Relaxed surfaces of Lu3O4F (C2/c)

Miller indices refer to the conventional cell with roughly a = 11.8 Å, b = 5.3 Å, c = 7.4 Å, beta = 108.4°. A slab's termination, or an adsorbate's site, needn't be the most stable one. Unless it was free, the lattice is the bulk crystal's, which may come from another functional.

A (11-2) slab (8 F, 24 Lu and 32 O atoms), relaxed in r2SCAN with the first 30 atoms held:
64
Lattice="6.5053 0 0 -0.2434 11.2102 0 0 0 26.2431" pbc="T T F"
O 0.887 2.151 10.697
F 4.289 3.909 10.773
O 1.088 5.833 10.978
O 4.032 7.528 11.064
Lu 2.386 0.47 11.616
Lu 5.354 2.176 11.606
Lu 1.816 3.883 11.597
Lu 5.533 6.047 11.594
Lu 1.979 7.781 11.606
Lu 4.931 9.516 11.618
O -0.074 8.035 12.148
O 2.87 9.73 12.234
F 6.418 0.444 12.44
O 3.315 2.201 12.515
O 6.288 3.845 12.562
O 2.156 4.398 13.681
O 5.129 6.042 13.728
F 2.026 7.799 13.803
O 5.33 9.724 14.009
O 2.012 0.209 14.095
Lu 6.465 0.462 14.637
Lu 2.911 2.196 14.649
Lu 0.123 4.36 14.646
Lu 3.09 6.067 14.637
Lu 6.058 7.774 14.627
Lu 3.27 9.938 14.625
O 4.412 0.715 15.179
O 0.851 2.41 15.265
F 4.155 4.335 15.47
O 1.051 6.092 15.546
O -0.076 7.621 7.732
F -0.001 0.375 7.753
O 3.148 9.37 7.797
O 3.479 1.946 8.103
O 6.325 3.658 8.067
Lu 0.957 9.53 8.302
Lu 1.335 2.139 8.613
Lu 4.265 3.88 8.581
Lu 0.612 5.675 8.686
Lu 4.527 7.892 8.71
Lu 3.92 11.184 8.675
O 2.214 4.221 9.051
O 5.104 5.822 9.297
F 1.833 7.881 9.47
O 5.507 9.558 9.507
O 1.818 11.144 9.488
O 4.43 0.438 10.74
O 4.014 7.805 15.504
O 2.693 9.895 16.736
F 0.105 0.362 16.773
O -0.123 8.309 16.755
O 3.34 2.421 16.946
O 6.23 4.022 17.192
Lu 3.917 0.351 17.533
Lu 1.327 2.568 17.557
Lu 0.603 6.105 17.63
Lu 4.28 8.269 17.569
Lu 4.179 4.363 17.662
Lu 0.738 9.924 17.941
O 4.965 6.297 18.141
O 2.119 4.585 18.176
O 5.052 10.083 18.446
O 2.014 0.622 18.511
F 1.939 7.868 18.49

A (310) slab (16 F, 48 Lu and 64 O atoms), relaxed in r2SCAN with the first 50 atoms held:
128
Lattice="10.0602 0 0 -2.8744 14.3348 0 0 0 27.5008" pbc="T T F"
Lu 0.561 1.823 11.64
Lu -0.157 5.407 11.64
Lu -0.876 8.99 11.64
Lu -1.595 12.574 11.64
Lu 6.881 2.995 11.892
Lu 6.131 6.572 11.87
Lu 5.444 10.162 11.892
Lu 4.694 13.739 11.87
O 7.852 5.295 12.236
O 6.415 12.462 12.236
F 1.908 0.229 12.33
O 8.561 1.285 12.31
F 0.471 7.397 12.33
O 7.123 8.453 12.31
O 4.067 6.378 12.481
O 2.63 13.546 12.481
O 4.833 2.38 12.595
O 3.396 9.548 12.595
O 0.68 2.146 13.75
O -0.757 9.314 13.75
O 0.009 5.315 13.865
O -1.429 12.483 13.865
O 7.012 3.241 14.035
F 3.605 4.297 14.016
O 5.575 10.409 14.035
F 2.167 11.465 14.016
O 6.283 6.399 14.109
O 4.846 13.566 14.109
Lu 8.692 1.532 14.453
Lu 8.005 5.122 14.475
Lu 7.255 8.699 14.453
Lu 6.568 12.289 14.475
Lu 4.951 2.703 14.705
Lu 4.233 6.287 14.705
Lu 3.514 9.871 14.705
Lu 2.796 13.454 14.705
Lu 1.898 0.285 14.936
Lu 0.461 7.452 14.936
Lu 1.211 3.875 14.958
Lu -0.226 11.042 14.958
O 2.182 6.175 15.301
O 0.745 13.343 15.301
F 6.298 1.11 15.395
O 2.891 2.166 15.375
F 4.861 8.277 15.395
O 1.453 9.333 15.375
O 9.894 0.091 15.546
O 8.457 7.259 15.546
O 9.223 3.26 15.66
O 7.786 10.428 15.66
O 1.879 0.068 7.549
O 7.737 5.229 7.589
F 3.854 9.83 7.758
O -0.36 10.948 7.848
F 4.626 2.917 8.045
O 6.701 8.649 7.979
O 6.2 11.89 8.003
O 1.263 3.795 8.099
F 4.276 13.929 8.069
O 4.164 5.913 8.325
Lu 7.218 13.863 8.261
Lu 8.196 7.157 8.376
Lu 9.189 3.931 8.557
Lu 4.681 7.986 8.57
Lu 7.791 10.512 8.564
Lu 4.171 11.77 8.633
Lu 2.237 1.917 8.702
Lu 5.883 4.627 8.667
Lu 6.015 1.286 8.77
Lu 0.251 12.891 8.765
Lu 2.016 5.7 8.898
Lu 1.073 9.669 8.92
O 7.295 2.944 8.954
O 2.071 11.628 9.003
O 2.35 7.875 9.149
O 4.035 0.563 9.222
O -0.306 5.85 9.398
O -0.876 8.746 9.385
O 0.267 1.252 9.472
O -1.781 12.647 9.502
F 6.649 6.544 9.672
O 4.805 8.385 10.588
O 6.304 1.02 10.739
O 4.243 11.718 10.729
O 2.553 2.47 10.813
F -0.595 3.491 10.787
O 5.487 4.43 10.794
O 2.02 5.414 10.946
F 7.776 10.534 10.856
O 1.071 9.77 11.024
O 0.495 12.758 10.982
Lu 4.217 0.593 11.435
Lu 2.854 7.859 11.425
Lu 2.193 11.528 11.599
Lu 3.635 4.156 11.791
F 5.732 12.221 16.444
F 7.437 5.115 16.641
O 4.534 5.937 16.741
O 3.675 10.389 16.733
O 5.066 2.924 16.759
O 2.951 13.383 16.773
O 1.455 3.793 17.006
O 0.048 11.17 17.047
O 2.026 0.211 17.149
Lu 3.068 2.303 17.599
O 6.813 8.777 17.588
Lu 0.934 13.21 17.599
Lu 9.302 3.691 17.739
Lu 2.273 5.7 17.72
Lu 1.803 9.807 17.672
Lu -1.953 10.484 17.728
Lu 6.358 1.232 17.829
Lu 8.158 7.025 17.766
Lu 4.959 7.774 17.808
Lu 7.085 14.082 17.768
O -0.109 5.779 17.935
Lu 4.145 12.191 17.966
Lu 5.601 4.515 18.148
O 2.793 7.857 18.138
F -0.479 8.749 18.191
O 5.004 14.177 18.337
O 7.304 3.088 18.416
O 4.422 0.8 18.475
F 0.097 1.854 18.515
O 7.442 12.217 18.558
O 3.529 4.245 18.694
O 2.225 11.617 18.714
O 6.332 6.437 18.77

A (11-1) slab (6 F, 18 Lu and 24 O atoms), relaxed in r2SCAN with the first 16 atoms held:
48
Lattice="6.5053 0 0 2.0197 7.9221 0 0 0 27.5692" pbc="T T F"
F 2.066 7.098 11.909
Lu 3.131 5.179 12.016
F 4.196 3.259 12.123
Lu 6.099 6.759 12.66
O 3.351 0.875 12.835
O 7.597 4.854 12.866
Lu 1.291 0.837 13.486
O 4.066 6.355 13.537
O 6.295 2.409 13.563
Lu 4.242 2.435 14.16
O 2.189 2.462 14.758
Lu 7.194 4.033 14.835
O 6.438 6.438 14.783
O 0.887 0.017 15.455
O 5.133 3.995 15.486
Lu 4.406 6.034 15.661
F 3.272 4.193 6.685
Lu 4.857 2.994 7.531
F 6.116 1.351 7.967
O 6.185 4.297 8.3
Lu 1.829 4.349 8.474
O 7.935 6.353 8.66
O 3.496 2.722 8.915
Lu 5.801 6.353 9.322
O 4.19 7.727 9.366
Lu 0.096 0.121 9.748
O 4.567 0.001 10.527
O 1.901 4.12 10.509
Lu 3.011 1.479 10.592
O 5.285 5.357 11.107
O 0.94 1.588 11.168
Lu 6.601 3.539 11.61
F 2.259 5.37 16.012
F 4.541 1.454 16.084
Lu 7.526 7.364 16.599
Lu 1.967 1.382 16.723
O 7.342 3.343 16.861
O 5.187 7.423 17.136
Lu 5.436 3.005 17.809
O 6.605 0.966 17.967
O 4.167 4.813 18.101
Lu 1.959 4.348 18.349
O 7.37 6.175 18.342
O 2.814 2.259 18.558
Lu 5.304 6.364 18.975
O 6.766 3.397 19.484
Lu 1.25 1.397 19.704
O 4.233 7.583 20.216
